Relaxed structures: MgSe/In0.625Al0.375P on In0.3125Ga0.6875As(110)

Each layer is strained to the substrate's lattice, and an alloy is one quasirandom cell.

Bulk MgSe, strained in its (110) plane (MgSe), relaxed in r2SCAN+rVV10:
{"group": "Imm2", "cell": {"a": 4.092, "b": 4.301, "c": 5.787}, "sites": [["Mg", "2a", 0, 0, 0.0053], ["Se", "2b", 0, 0.5, 0.2447]]}

Bulk In0.625Al0.375P, strained in its (110) plane (In0.625Al0.375P), relaxed in r2SCAN+rVV10:
{"group": "Pm", "cell": {"a": 8.031, "b": 8.184, "c": 11.574, "beta": 90.0}, "sites": [["Al", "1a", 0.6293, 0, 0.505], ["Al", "1b", 0.1206, 0.5, 0.5034], ["Al", "1b", 0.6288, 0.5, 0.5041], ["Al", "1b", 0.629, 0.5, 0.9948], ["Al", "2c", 0.8707, 0.2538, 0.7454], ["In", "1a", 0.1196, 0, 0.5038], ["In", "1a", 0.1213, 0, 0.9943], ["In", "1a", 0.6288, 0, 0.9945], ["In", "1b", 0.1213, 0.5, 0.994], ["In", "2c", 0.3795, 0.2545, 0.7445], ["In", "2c", 0.3799, 0.2544, 0.2536], ["In", "2c", 0.8706, 0.2545, 0.2542], ["P", "1a", 0.375, 0, 0.1258], ["P", "1a", 0.388, 0, 0.6202], ["P", "1a", 0.8606, 0, 0.6353], ["P", "1a", 0.8751, 0, 0.1301], ["P", "1b", 0.3747, 0.5, 0.6103], ["P", "1b", 0.3886, 0.5, 0.1157], ["P", "1b", 0.8613, 0.5, 0.1199], ["P", "1b", 0.8744, 0.5, 0.6257], ["P", "2c", 0.1129, 0.2499, 0.8631], ["P", "2c", 0.1239, 0.2638, 0.3838], ["P", "2c", 0.6267, 0.25, 0.3937], ["P", "2c", 0.6376, 0.2637, 0.8732]]}

A superlattice of the two layers (12 Al, 20 In, 32 Mg, 32 P and 32 Se atoms), relaxed in r2SCAN:
128
Lattice="8.1841 0 0 0 11.574 0 0 0 33.2644" pbc="T T T"
Mg 0 5.904 0.992
Mg 4.092 5.905 1
Se 2.05 9.958 0.993
Se 6.134 9.958 0.993
Mg 4.092 11.531 1.003
Mg 0 11.518 1.062
Se 2.053 4.37 1.153
Se 6.132 4.37 1.153
Se 0 1.329 3.218
Se 4.092 1.327 3.176
Mg 2.047 2.849 3.216
Mg 6.138 2.849 3.216
Se 0 7.158 3.23
Se 4.092 7.16 3.237
Mg 2.047 8.641 3.214
Mg 6.138 8.641 3.214
Se 2.047 10.047 5.347
Se 6.137 10.048 5.347
Mg 4.092 11.551 5.349
Se 2.047 4.242 5.357
Se 6.137 4.242 5.357
Mg 0 5.747 5.356
Mg 4.092 5.751 5.365
Mg 0 11.547 5.376
Se 0 1.363 7.516
Se 4.092 1.359 7.498
Mg 2.048 2.865 7.507
Mg 6.136 2.865 7.507
Se 0 7.148 7.494
Se 4.092 7.143 7.511
Mg 2.048 8.651 7.492
Mg 6.136 8.651 7.492
Se 2.047 4.258 9.647
Se 6.137 4.257 9.647
Mg 0 5.761 9.641
Se 2.048 10.036 9.641
Se 6.136 10.036 9.641
Mg 4.092 11.542 9.643
Mg 4.092 5.765 9.669
Mg 0 11.538 9.653
Se 0 1.348 11.801
Se 4.092 1.349 11.794
Mg 2.047 2.855 11.782
Mg 6.137 2.855 11.782
Se 4.092 7.144 11.829
Se 0 7.153 11.781
Mg 2.049 8.649 11.787
Mg 6.135 8.649 11.787
Se 2.049 4.255 13.911
Se 6.135 4.255 13.911
Mg 0 5.744 13.911
Se 2.051 10.019 13.94
Se 6.133 10.019 13.94
Mg 0 11.524 13.943
Mg 4.092 11.525 13.935
Mg 4.092 5.749 13.979
Se 0 1.429 16.042
Se 0 7.164 16.044
Se 4.092 1.382 16.061
Mg 2.067 2.933 16.1
Mg 6.117 2.933 16.1
Mg 2.057 8.667 16.116
Mg 6.127 8.667 16.116
Se 4.092 7.093 16.202
P 2.165 4.394 18.124
P 6.019 4.394 18.124
P 2.045 10.099 18.153
P 6.139 10.099 18.153
In 0 5.709 18.301
Al 4.092 5.738 18.279
In 0 11.546 18.291
In 4.092 11.536 18.337
P 4.092 7.117 20.22
P 0 1.559 20.25
In 2.085 3.022 20.261
In 6.099 3.022 20.261
P 0 7.239 20.323
In 2.085 8.686 20.256
In 6.099 8.686 20.256
P 4.092 1.442 20.399
P 2.045 4.632 22.256
P 6.139 4.632 22.256
Al 0 5.922 22.28
Al 4.092 5.908 22.275
P 2.158 10.16 22.347
P 6.026 10.16 22.347
In 0 11.569 22.268
Al 4.092 11.572 22.297
P 0 7.422 24.143
P 4.092 1.45 24.158
In 2.081 3.005 24.213
In 6.103 3.005 24.213
P 4.092 7.312 24.245
Al 2.076 8.695 24.227
Al 6.108 8.695 24.227
P 0 1.563 24.251
In 0 0.002 26.243
In 0 5.893 26.22
Al 4.092 5.89 26.212
P 2.044 10.054 26.175
P 6.14 10.054 26.175
In 4.092 11.569 26.248
P 2.16 4.506 26.251
P 6.024 4.506 26.251
P 4.092 7.121 28.247
P 0 1.531 28.282
In 2.083 3.008 28.315
In 6.101 3.008 28.315
In 2.081 8.677 28.314
In 6.104 8.677 28.314
P 4.092 1.409 28.389
P 0 7.229 28.382
In 0 0.026 30.335
Al 4.092 0.027 30.333
P 2.046 4.619 30.322
P 6.138 4.619 30.322
Al 0 5.917 30.338
Al 4.092 5.906 30.292
P 2.151 10.196 30.372
P 6.033 10.196 30.372
P 4.092 1.411 32.242
In 2.06 2.905 32.185
In 6.124 2.905 32.185
P 0 7.392 32.201
P 4.092 7.351 32.183
Al 2.065 8.642 32.16
Al 6.119 8.642 32.16
P 0 1.492 32.392
